Relaxed structures from a DFT study of the aqueous cleavage of the Ge-Ge bond of GeH2(GeH3)-GeH3 (a cluster model of germanium) by water (helped by F⁻); 3 further explicit waters

They can include metastable forms and fragments. Learned potentials proposed many of the starting structures.

The reactants' complex (1 F, 3 Ge, 16 H and 4 O atoms, charge -1, singlet), relaxed in B3LYP-D4 in a continuum of water:
24
pbc="F F F"
Ge -1.012 -1.545 -2.431
Ge -1.733 -0.094 -0.613
Ge -1.171 2.227 -1.083
O 0.802 -1.664 2.634
F 1.665 0.646 1.864
O 1.588 -2.664 0.108
O 0.072 2.505 2.712
O 2.179 0 -0.581
H -1.877 -1.271 -3.682
H -1.162 -3.037 -2.066
H 0.459 -1.281 -2.808
H -3.267 -0.215 -0.457
H -1.102 -0.536 0.723
H 0.346 2.393 -1.311
H -1.584 3.158 0.079
H -1.9 2.706 -2.356
H 1.117 -0.75 2.37
H -0.164 -1.604 2.618
H 1.28 -2.445 1.015
H 1.812 -1.78 -0.261
H -0.471 2.774 1.957
H 0.677 1.796 2.353
H 1.476 0.373 -1.134
H 1.97 0.308 0.348

The products' complex (1 F, 3 Ge, 16 H and 4 O atoms, charge -1, singlet), relaxed in B3LYP-D4 in a continuum of water:
24
pbc="F F F"
Ge 0.975 2.502 1.487
Ge -1.246 1.526 1.276
Ge 1.466 -0.002 -2.095
O -2.585 -0.701 -2.268
F -2.138 -1.869 -0.002
O -1.084 -0.247 1.682
O 1.432 -1.227 1.628
O 0.208 -3.068 -0.224
H 1.949 1.889 0.464
H 1.524 2.247 2.905
H 0.904 4.025 1.256
H -2.24 2.114 2.303
H -1.846 1.624 -0.141
H 1.217 -1.024 -3.22
H 2.586 -0.516 -1.175
H 1.897 1.34 -2.715
H -1.772 -0.208 -2.451
H -2.41 -1.147 -1.391
H 0.181 0.201 -1.284
H -1.54 -0.847 1.016
H 1.942 -0.628 1.062
H 0.528 -0.816 1.676
H -0.692 -2.653 -0.173
H 0.744 -2.517 0.383

An intermediate (1 F, 3 Ge, 16 H and 4 O atoms, charge -1, singlet), relaxed in B3LYP-D4 in a continuum of water:
24
pbc="F F F"
Ge -0.866 0.259 -2.011
Ge -0.273 -1.898 -1.042
Ge -3.156 -0.437 1.634
O 0.113 -0.059 2.153
F 0.766 2.154 1.683
O 2.15 2.281 -0.605
O 1.024 -1.632 0.236
O 3.073 -0.263 -0.929
H 0.241 0.71 -2.985
H -1.022 1.317 -0.907
H -2.189 0.142 -2.792
H -1.4 -2.578 -0.248
H 0.329 -2.879 -2.071
H -3.633 -0.211 0.123
H -4.425 0.296 2.284
H -3.786 -1.905 1.745
H -0.891 -0.138 2.059
H 0.448 1.113 1.897
H 2.849 2.941 -0.486
H 1.648 2.28 0.245
H 0.486 -0.666 1.439
H 1.805 -1.166 -0.16
H 2.797 0.682 -0.809
H 3.913 -0.344 -0.454
